Relaxed surfaces of MnLu4S7 (C2/m)

Miller indices refer to the conventional cell with roughly a = 12.4 Å, b = 3.7 Å, c = 11.2 Å, beta = 105.4°. A slab's termination, or an adsorbate's site, needn't be the most stable one. Unless it was free, the lattice is the bulk crystal's, which may come from another functional.

A (001) slab (8 Lu, 2 Mn and 14 S atoms), relaxed in RPBE with the first 8 atoms held:
24
Lattice="6.5431 0 0 -2.2006 7.2689 0 0 0 24.7101" pbc="T T F"
S 4.154 3.247 10.806
S 3.053 6.881 10.806
S 1.763 0.541 12.493
S 0.663 4.175 12.493
Lu 5.957 1.813 12.892
Lu 4.856 5.448 12.892
S 3.981 3.2 14.226
S 2.881 6.834 14.226
S 4.225 1.285 7.64
S 3.124 4.92 7.64
Lu 5.136 3.545 8.425
Lu 4.036 7.18 8.425
S 0.918 2.266 9.013
S -0.182 5.901 9.013
Lu 2.96 0.901 10.072
Lu 1.859 4.536 10.072
Mn 2.858 0.874 15.155
Mn 1.758 4.508 15.155
S 0.677 2.196 15.548
S -0.423 5.831 15.548
Lu 4.995 3.507 16.531
Lu 3.894 7.141 16.531
S 4.062 1.241 17.356
S 2.962 4.875 17.356

A (001) slab (8 Lu, 2 Mn and 14 S atoms), relaxed in RPBE with the first 14 atoms held:
24
Lattice="6.5431 0 0 -2.2006 7.2689 0 0 0 24.7101" pbc="T T F"
S 4.062 1.241 6.104
S 2.962 4.875 6.104
Lu 4.995 3.507 6.929
Lu 3.894 7.141 6.929
S 0.677 2.196 7.912
S -0.423 5.831 7.912
Mn 2.858 0.874 8.305
Mn 1.758 4.508 8.305
S 3.981 3.2 9.235
S 2.881 6.834 9.235
Lu 5.957 1.813 10.569
Lu 4.856 5.448 10.569
S 1.763 0.541 10.967
S 0.663 4.175 10.967
S 4.112 3.233 12.528
S 3.012 6.867 12.528
Lu 2.945 0.895 13.337
Lu 1.845 4.53 13.337
S 0.901 2.26 14.386
S -0.199 5.894 14.386
Lu 5.114 3.537 14.922
Lu 4.014 7.171 14.922
S 4.218 1.282 15.739
S 3.117 4.916 15.739

A (001) slab with C added as an adsorbate (1 C, 8 Lu, 2 Mn and 14 S atoms), relaxed in RPBE with the first 14 atoms held:
25
Lattice="6.5431 0 0 -2.2006 7.2689 0 0 0 24.7101" pbc="T T F"
S 4.225 1.285 6.39
S 3.124 4.92 6.39
Lu 5.136 3.545 7.175
Lu 4.036 7.18 7.175
S 0.918 2.266 7.763
S -0.182 5.901 7.763
Lu 2.96 0.901 8.822
Lu 1.859 4.536 8.822
S 4.154 3.247 9.556
S 3.053 6.881 9.556
S 1.763 0.541 11.243
S 0.663 4.175 11.243
Lu 5.957 1.813 11.642
Lu 4.856 5.448 11.642
S 3.884 3.138 12.873
S 2.78 6.824 12.884
Mn 2.727 0.916 13.518
Mn 1.716 4.488 13.8
S 0.59 2.163 14.105
S -0.52 5.813 14.224
Lu 4.942 3.515 15.226
Lu 3.834 7.099 15.272
S 3.6 1.009 16.002
S 2.849 4.811 16.018
C 5.117 1.594 16.521

A (001) slab with C added as an adsorbate (1 C, 8 Lu, 2 Mn and 14 S atoms, net moment 2 μB), relaxed in RPBE with the first 14 atoms held:
25
Lattice="6.5431 0 0 -2.2006 7.2689 0 0 0 24.7101" pbc="T T F"
S 4.225 1.285 6.39
S 3.124 4.92 6.39
Lu 5.136 3.545 7.175
Lu 4.036 7.18 7.175
S 0.918 2.266 7.763
S -0.182 5.901 7.763
Lu 2.96 0.901 8.822
Lu 1.859 4.536 8.822
S 4.154 3.247 9.556
S 3.053 6.881 9.556
S 1.763 0.541 11.243
S 0.663 4.175 11.243
Lu 5.957 1.813 11.642
Lu 4.856 5.448 11.642
S 3.792 3.153 12.781
S 2.713 6.776 12.802
Mn 2.712 0.848 13.706
Mn 1.928 4.673 13.925
S 0.469 2.136 14.243
S -0.574 5.761 14.213
Lu 4.795 3.447 15.102
Lu 3.728 7.107 15.125
C 2.697 4.806 15.556
S 3.857 1.179 15.942
S 3.451 5.044 17.045

A (001) slab with C added as an adsorbate (1 C, 8 Lu, 2 Mn and 14 S atoms), relaxed in RPBE with the first 14 atoms held:
25
Lattice="6.5431 0 0 -2.2006 7.2689 0 0 0 24.7101" pbc="T T F"
S 4.062 1.241 6.104
S 2.962 4.875 6.104
Lu 4.995 3.507 6.929
Lu 3.894 7.141 6.929
S 0.677 2.196 7.912
S -0.423 5.831 7.912
Mn 2.858 0.874 8.305
Mn 1.758 4.508 8.305
S 3.981 3.2 9.235
S 2.881 6.834 9.235
Lu 5.957 1.813 10.569
Lu 4.856 5.448 10.569
S 1.763 0.541 10.967
S 0.663 4.175 10.967
S 4.144 3.211 12.604
S 3.025 6.879 12.589
Lu 2.935 0.888 13.234
Lu 1.884 4.524 13.352
S 0.83 2.223 14.108
S -0.182 5.904 14.435
Lu 5.182 3.58 15.068
Lu 4.077 7.157 15.06
S 3.094 4.893 15.793
S 3.949 1.205 15.853
C 5.509 1.667 16.412

A (001) slab with C added as an adsorbate (1 C, 8 Lu, 2 Mn and 14 S atoms), relaxed in RPBE with the first 14 atoms held:
25
Lattice="6.5431 0 0 -2.2006 7.2689 0 0 0 24.7101" pbc="T T F"
S 4.062 1.241 6.104
S 2.962 4.875 6.104
Lu 4.995 3.507 6.929
Lu 3.894 7.141 6.929
S 0.677 2.196 7.912
S -0.423 5.831 7.912
Mn 2.858 0.874 8.305
Mn 1.758 4.508 8.305
S 3.981 3.2 9.235
S 2.881 6.834 9.235
Lu 5.957 1.813 10.569
Lu 4.856 5.448 10.569
S 1.763 0.541 10.967
S 0.663 4.175 10.967
S 2.928 7.007 12.542
S 4.117 3.524 12.632
Lu 2.941 1.152 13.294
Lu 1.753 4.67 13.314
S 0.703 2.218 14.003
S -0.232 6.303 14.696
Lu 6.028 0.081 14.961
Lu 5.375 3.702 15.037
C 0.75 4.876 15.486
S 4.166 1.57 15.815
S 2.502 5.165 15.883

A (001) slab (8 Lu, 2 Mn and 14 S atoms), relaxed in RPBE with the first 14 atoms held:
24
Lattice="6.5431 0 0 -2.2006 7.2689 0 0 0 24.7101" pbc="T T F"
S 4.225 1.285 6.39
S 3.124 4.92 6.39
Lu 5.136 3.545 7.175
Lu 4.036 7.18 7.175
S 0.918 2.266 7.763
S -0.182 5.901 7.763
Lu 2.96 0.901 8.822
Lu 1.859 4.536 8.822
S 4.154 3.247 9.556
S 3.053 6.881 9.556
S 1.763 0.541 11.243
S 0.663 4.175 11.243
Lu 5.957 1.813 11.642
Lu 4.856 5.448 11.642
S 3.839 3.157 12.791
S 2.743 6.79 12.792
Mn 2.727 0.834 13.745
Mn 1.623 4.466 13.757
S 0.529 2.151 14.239
S -0.572 5.785 14.236
Lu 4.802 3.447 15.129
Lu 3.702 7.084 15.13
S 3.883 1.185 15.966
S 2.782 4.82 15.967
